Relaxed structures: CdSe/Cd0.3125Mg0.6875Se on Zn0.125Cd0.875Se(001)

Each layer is strained to the substrate's lattice, and an alloy is one quasirandom cell.

A superlattice of the two layers (Cd33Mg15Se48), relaxed in r2SCAN:
96
Lattice="8.5659 0 0 0 8.5659 0 0 0 36.2454" pbc="T T T"
Cd 0.007 4.294 0.792
Cd 4.275 4.294 0.796
Cd 0.007 8.555 0.778
Cd 4.275 8.555 0.791
Se 6.428 0 2.326
Se 6.425 4.286 2.332
Se 2.137 8.56 2.346
Se 2.14 4.291 2.354
Cd 2.14 2.141 3.889
Cd 6.425 2.141 3.881
Cd 2.14 6.427 3.902
Cd 6.425 6.427 3.885
Se 4.286 2.142 5.434
Se 8.563 2.142 5.436
Se 4.288 6.426 5.441
Se 8.56 6.426 5.442
Cd 4.285 0.002 6.987
Cd 8.564 0.003 6.988
Cd 4.285 4.282 6.988
Cd 8.565 4.282 6.988
Se 2.141 0 8.536
Se 6.425 0.001 8.538
Se 2.142 4.283 8.537
Se 6.425 4.283 8.54
Cd 2.14 2.141 10.086
Cd 6.426 2.141 10.087
Cd 2.14 6.425 10.087
Cd 6.426 6.426 10.088
Se 0 2.137 11.64
Se 4.283 2.139 11.634
Se 0 6.428 11.642
Se 4.283 6.426 11.636
Cd 4.285 0.001 13.186
Cd 8.565 0.001 13.198
Cd 4.285 4.281 13.178
Cd 8.565 4.281 13.183
Se 2.149 0.005 14.743
Se 2.144 4.276 14.726
Se 6.422 4.278 14.733
Se 6.418 0.003 14.75
Cd 2.157 2.147 16.291
Cd 6.409 2.147 16.298
Cd 2.159 6.417 16.27
Cd 6.408 6.417 16.284
Se 0.003 2.145 17.827
Se 0.008 6.425 17.805
Se 4.28 2.194 17.875
Se 4.276 6.361 17.856
Cd 4.27 8.553 19.341
Cd 0.018 4.294 19.366
Mg 4.271 4.283 19.361
Cd 0.017 8.561 19.357
Se 6.371 4.336 20.831
Se 2.146 0 20.933
Se 2.2 4.288 20.885
Se 6.423 8.516 20.88
Mg 2.144 2.155 22.318
Cd 6.42 2.155 22.337
Mg 2.146 6.416 22.335
Mg 6.422 6.412 22.331
Se 0.058 2.147 23.819
Se 4.223 2.144 23.826
Se 4.29 6.425 23.763
Se 8.561 6.421 23.756
Mg 4.289 4.301 25.208
Mg 8.56 4.3 25.211
Mg 4.29 8.552 25.207
Mg 8.56 8.551 25.211
Se 6.423 4.282 26.643
Se 2.143 4.351 26.608
Se 2.147 8.506 26.618
Se 6.42 8.561 26.653
Mg 6.41 2.142 28.075
Cd 2.156 2.15 28.088
Mg 2.155 6.424 28.107
Mg 6.408 6.416 28.085
Se 8.51 2.147 29.543
Se 4.283 6.362 29.534
Se 8.564 6.426 29.48
Se 4.341 2.194 29.592
Cd 4.281 8.544 31.046
Cd 0.007 4.308 31.069
Mg 4.279 4.296 31.065
Cd 0.006 8.549 31.059
Se 6.37 4.349 32.545
Se 2.197 4.293 32.571
Se 6.424 8.502 32.595
Se 2.145 8.561 32.618
Mg 2.144 2.156 34
Cd 6.417 2.156 34.033
Mg 2.146 6.415 34.032
Mg 6.42 6.409 34.06
Se 0.007 6.417 35.45
Se 0.06 2.149 35.488
Se 4.218 2.144 35.502
Se 4.276 6.423 35.463
